Relaxed point defects in GeSiS4 (I-4)

Each is one defect in a periodic cell, named by the atoms that it adds and removes. Nearby atoms may have rearranged, and its site needn't be the most stable one. Unless it was free, the lattice is the bulk crystal's, which may come from another functional.

Sn in place of one Ge atom (Ge7S32Si8Sn, charge -2), relaxed in r2SCAN:
48
Lattice="-11.2317 0 0 0 -11.2317 0 -5.6159 -5.6159 8.8534" pbc="T T T"
Ge -5.579 -11.251 0.034
Ge -5.644 -5.683 0.004
S -9.991 -9.736 1.005
S -10.06 -4.163 1.029
S -1.316 -7.034 1.059
S -4.365 -4.204 1.113
S -4.416 -9.802 1.246
S -6.904 -7.111 1.164
S -6.825 -1.484 1.191
S -1.358 -1.527 1.151
Si -11.203 -8.381 2.08
Si -11.307 -2.833 2.14
Si -5.589 -2.862 2.223
Si -5.72 -8.495 2.307
S -12.597 -9.651 3.129
S -9.892 -12.846 3.172
S -9.932 -7.158 3.159
S -4.262 -12.867 3.348
S -7.068 -9.664 3.347
S -4.316 -7.198 3.293
S -12.543 -4.123 3.32
S -6.959 -4.114 3.254
Ge -2.758 -8.419 4.345
Ge -8.473 -2.868 4.356
Ge -14.011 -2.889 4.458
Ge -8.451 -8.249 4.673
S -9.834 -10.064 5.415
S -12.661 -6.966 5.394
S -9.659 -4.45 5.372
S -7.265 -12.654 5.534
S -4.016 -9.882 5.502
S -12.781 -12.609 5.566
S -3.985 -4.378 5.621
S -6.71 -6.555 6.282
Si -8.576 -11.275 6.531
Si -14.043 -11.237 6.605
Si -13.877 -5.728 6.639
Si -8.383 -5.39 6.813
S -7.161 -10.005 7.541
S -15.442 -12.47 7.627
S -12.563 -15.615 7.651
S -9.795 -12.553 7.75
S -12.707 -10.014 7.722
S -9.749 -6.821 7.694
S -14.95 -7.012 7.857
S -7.581 -15.193 8.087
Sn -5.752 -5.621 8.448
Ge -5.714 -11.219 8.744

Sn in place of one Ge atom (Ge7S32Si8Sn, charge -4), relaxed in r2SCAN:
48
Lattice="-11.2317 0 0 0 -11.2317 0 -5.6159 -5.6159 8.8534" pbc="T T T"
Ge -5.622 -11.217 0.192
Sn -11.21 -11.238 0.591
S -9.619 -9.265 0.796
S -1.583 -1.979 0.831
S -6.929 -7.051 1.044
S -1.205 -7.04 1.099
S -4.284 -4.149 1.076
S -10.02 -4.207 1.161
S -4.413 -9.706 1.344
S -6.808 -1.51 1.359
Si -11.073 -8.45 2.01
Si -11.367 -2.77 2.058
Si -5.696 -8.265 2.308
Si -5.512 -2.921 2.335
S -12.378 -9.993 2.524
S -10.057 -12.445 2.552
S -4.146 -12.838 3.324
S -7.058 -9.586 3.296
S -4.529 -6.978 3.438
S -10.107 -7.212 3.488
S -6.664 -4.213 3.473
S -12.329 -3.992 3.55
Ge -2.668 -8.303 4.179
Ge -8.554 -2.913 4.206
Ge -13.922 -14.018 4.538
Ge -8.542 -8.425 4.496
S -9.713 -10.034 5.532
S -7.196 -12.728 5.583
S -12.741 -12.417 5.572
S -4.031 -9.713 5.567
S -12.763 -6.781 5.609
S -9.708 -4.439 5.653
S -7.296 -7.095 5.755
S -3.959 -4.146 5.76
Si -8.389 -11.362 6.576
Si -14.055 -11.049 6.58
Si -13.995 -5.617 6.788
Si -8.473 -5.622 6.803
S -15.328 -12.373 7.634
S -7.089 -10.029 7.597
S -7.054 -15.652 7.734
S -9.778 -12.515 7.741
S -12.64 -9.884 7.71
S -15.344 -6.848 7.78
S -12.655 -15.574 7.906
S -9.813 -6.88 7.937
Ge -11.223 -11.201 8.844
Ge -5.616 -11.211 8.787

Sn in place of one Ge atom (Ge7S32Si8Sn, charge -3, atomic moments summing to 0.7 μB), relaxed in r2SCAN:
48
Lattice="-11.2317 0 0 0 -11.2317 0 -5.6159 -5.6159 8.8534" pbc="T T T"
Ge -5.618 -11.226 0.101
Sn -11.242 -11.225 0.626
S -9.611 -9.274 0.866
S -1.614 -1.974 0.901
S -6.889 -7.067 1.067
S -1.196 -7.038 1.117
S -4.303 -4.138 1.1
S -10.036 -4.193 1.186
S -4.393 -9.748 1.261
S -6.825 -1.484 1.277
Si -11.035 -8.389 2.064
Si -11.424 -2.828 2.119
Si -5.641 -8.325 2.267
Si -5.555 -2.875 2.295
S -12.368 -9.91 2.709
S -10.107 -12.526 2.764
S -7.005 -9.591 3.316
S -4.371 -7.064 3.345
S -4.2 -12.837 3.35
S -6.818 -4.143 3.37
S -10.031 -7.133 3.486
S -12.428 -4.085 3.542
Ge -13.851 -8.369 4.216
Ge -8.577 -2.828 4.246
Ge -13.989 -14.073 4.533
Ge -8.475 -8.372 4.485
S -7.213 -12.64 5.506
S -9.692 -9.937 5.542
S -3.974 -9.786 5.483
S -12.751 -12.524 5.589
S -12.794 -6.865 5.632
S -9.708 -4.388 5.615
S -7.222 -7.018 5.716
S -4.03 -4.219 5.735
Si -8.399 -11.293 6.569
Si -14.019 -11.114 6.577
Si -14.05 -5.649 6.793
Si -8.439 -5.578 6.764
S -15.347 -12.384 7.632
S -7.055 -10.005 7.59
S -9.75 -12.487 7.727
S -12.643 -9.912 7.7
S -12.665 -15.584 7.821
S -7.071 -15.602 7.766
S -9.797 -6.871 7.832
S -15.341 -6.873 7.87
Ge -11.212 -11.204 8.847
Ge -5.612 -11.204 8.798

Sn in place of one Ge atom (Ge7S32Si8Sn, charge -1, atomic moments summing to 0.7 μB), relaxed in r2SCAN:
48
Lattice="-11.2317 0 0 0 -11.2317 0 -5.6159 -5.6159 8.8534" pbc="T T T"
Ge -5.611 -11.235 0.015
Sn -11.243 -11.22 0.302
S -9.686 -9.356 1.124
S -6.865 -7.091 1.115
S -1.224 -7.034 1.134
S -4.373 -4.157 1.134
S -1.562 -1.884 1.13
S -4.37 -9.79 1.186
S -10.027 -4.209 1.151
S -6.862 -1.463 1.165
Si -5.601 -8.399 2.228
Si -11.07 -8.265 2.207
Si -11.397 -2.953 2.219
Si -5.631 -2.831 2.235
S -10.006 -12.835 3.177
S -12.442 -9.616 3.188
S -4.198 -7.151 3.237
S -7.022 -4.072 3.262
S -4.291 -12.86 3.365
S -6.936 -9.598 3.365
S -9.891 -6.999 3.453
S -12.559 -4.221 3.481
Ge -13.949 -8.427 4.346
Ge -8.518 -2.799 4.362
Ge -8.419 -8.324 4.47
Ge -14.055 -2.909 4.48
S -3.996 -9.896 5.444
S -7.238 -12.557 5.453
S -9.696 -9.837 5.54
S -12.731 -7.001 5.532
S -9.739 -4.262 5.527
S -12.785 -12.631 5.56
S -7.161 -6.916 5.644
S -4.072 -4.344 5.642
Si -14.023 -11.235 6.579
Si -8.45 -11.217 6.574
Si -14.032 -5.725 6.671
Si -8.42 -5.503 6.656
S -7.109 -15.463 7.646
S -15.414 -12.461 7.612
S -7.061 -9.985 7.605
S -12.672 -15.643 7.686
S -9.762 -12.472 7.693
S -12.699 -9.981 7.686
S -15.301 -6.977 7.734
S -9.743 -6.817 7.72
Ge -11.236 -11.228 8.834
Ge -5.628 -11.226 8.791

Sn in place of one Ge atom (Ge7S32Si8Sn, charge +1, atomic moments summing to 0.7 μB), loosely relaxed in r2SCAN:
48
Lattice="-11.2317 0 0 0 -11.2317 0 -5.6159 -5.6159 8.8534" pbc="T T T"
Ge -5.615 -11.221 0.114
Ge -11.238 -5.617 0.078
Ge -5.616 -5.617 0.161
S -10.518 -10.469 1.088
S -1.265 -7.203 1.104
S -9.987 -4.046 1.117
S -0.739 -0.778 1.081
S -6.893 -1.431 1.249
S -4.336 -9.804 1.269
S -6.859 -7.116 1.272
S -4.373 -4.135 1.283
Si -11.382 -8.683 2.171
Si -11.092 -2.548 2.169
Si -5.587 -8.456 2.339
Si -5.642 -2.772 2.326
S -9.795 -7.511 2.944
S -12.665 -3.719 2.968
S -9.75 -12.648 3.325
S -4.363 -12.699 3.438
S -12.692 -9.804 3.366
S -4.251 -7.18 3.401
S -6.972 -4.04 3.401
S -6.86 -9.756 3.465
Ge -14.007 -13.885 4.421
Ge -8.468 -8.57 4.419
Ge -8.486 -14.044 4.497
Ge -13.982 -8.404 4.523
S -12.475 -6.922 5.275
S -9.978 -4.275 5.29
S -7.414 -6.829 5.48
S -3.823 -4.398 5.476
S -12.731 -12.59 5.685
S -7.24 -12.6 5.672
S -9.742 -9.888 5.676
S -4 -9.877 5.681
Si -13.657 -5.691 6.531
Si -8.787 -5.509 6.544
Si -8.471 -11.238 6.746
Si -13.994 -11.225 6.754
Sn -5.616 -5.632 7.328
S -7.602 -15.404 7.642
S -14.821 -7.053 7.622
S -12.574 -15.554 7.734
S -9.891 -6.881 7.727
S -15.355 -12.478 7.823
S -12.651 -9.979 7.832
S -7.089 -9.983 7.794
S -9.788 -12.481 7.852

Sn in place of one Ge atom (Ge15S64Si16Sn), relaxed in r2SCAN:
96
Lattice="0 -11.2317 -8.8534 -11.2317 0 -8.8534 11.2317 0 -8.8534" pbc="T T T"
S -1.309 -9.652 -23.272
Ge -2.799 -8.43 -22.138
S -4.047 -9.895 -21.005
S 1.564 -9.871 -20.997
S -1.559 -6.967 -20.993
Si 2.803 -11.227 -19.922
Si 2.823 -5.618 -19.904
S -7.052 -10.003 -18.868
S -1.453 -9.982 -18.853
S -4.16 -6.874 -18.861
S -1.453 -4.369 -18.851
S 4.147 -9.977 -18.839
S 1.465 -6.877 -18.849
Ge -0.001 -5.632 -17.711
Ge 5.616 -5.618 -17.692
S -4.357 -9.767 -16.563
S 1.253 -9.778 -16.559
S 6.866 -9.779 -16.56
S -6.876 -7.079 -16.594
S -1.255 -7.089 -16.573
S 4.361 -7.074 -16.551
S -4.355 -4.156 -16.594
S -9.88 -9.659 -16.486
S 1.232 -4.178 -16.547
S -1.348 -1.575 -16.485
Si -5.616 -8.408 -15.508
Si -0.006 -8.433 -15.49
Si 5.617 -8.426 -15.489
Si 5.617 -2.809 -15.489
Si -11.186 -8.358 -15.445
Si -0.044 -2.876 -15.443
S -4.265 -7.141 -14.458
S -6.968 -4.095 -14.458
S -1.362 -9.673 -14.415
S 4.266 -9.676 -14.42
S -6.963 -9.649 -14.421
S 1.337 -7.183 -14.405
S 6.97 -7.176 -14.419
S 4.262 -4.06 -14.424
S -4.269 -1.586 -14.421
S 1.312 -1.582 -14.418
S -9.877 -7.101 -14.335
S -1.355 -4.136 -14.338
Ge -8.408 -8.397 -13.259
Ge -2.836 -8.411 -13.301
Ge 2.805 -8.434 -13.275
Ge -8.395 -2.826 -13.298
Ge -2.822 -2.838 -13.262
Ge 2.802 -2.805 -13.287
S -4.13 -9.878 -12.222
S -7.096 -1.359 -12.225
S 4.051 -1.339 -12.153
S 1.583 -9.924 -12.141
S -7.139 -6.968 -12.101
S -1.585 -6.963 -12.142
S 4.057 -6.971 -12.139
S -9.648 -4.27 -12.138
S -4.091 -4.264 -12.104
S 1.561 -4.265 -12.141
S 7.176 -4.26 -12.136
S -1.56 -1.363 -12.147
Si -2.873 -11.188 -11.114
Si -2.826 -5.617 -11.053
Si 2.807 -5.618 -11.07
Si 8.424 -5.616 -11.069
Si -8.354 -0.048 -11.116
Si -2.799 -0.009 -11.069
S -1.571 -9.883 -10.073
S -9.651 -1.354 -10.073
S -4.156 -6.879 -9.969
S 1.451 -6.866 -10.002
S -7.079 -4.356 -9.965
S -1.467 -4.36 -9.996
S 4.158 -4.362 -10.007
S -4.141 -1.26 -9.986
S 1.457 -1.255 -10
S 7.057 -1.234 -10.015
Ge 0.002 -5.603 -8.858
Ge 5.616 -5.618 -8.869
Sn -11.228 -0.004 -8.854
Ge 0.003 -0.002 -8.853
Ge -5.599 -0.003 -8.849
Ge 5.605 0 -8.849
S -1.23 -7.054 -7.691
S -4.36 -4.161 -7.7
S 1.257 -4.146 -7.721
S -6.861 -1.452 -7.705
S -1.249 -1.457 -7.706
S 4.361 -1.466 -7.711
Si 5.615 -2.827 -6.654
Si 0.007 -2.804 -6.637
S -1.338 -4.054 -5.556
S -4.264 -1.559 -5.566
S 1.363 -1.564 -5.561
Ge -2.802 -2.802 -4.422
S -1.58 -1.312 -3.289
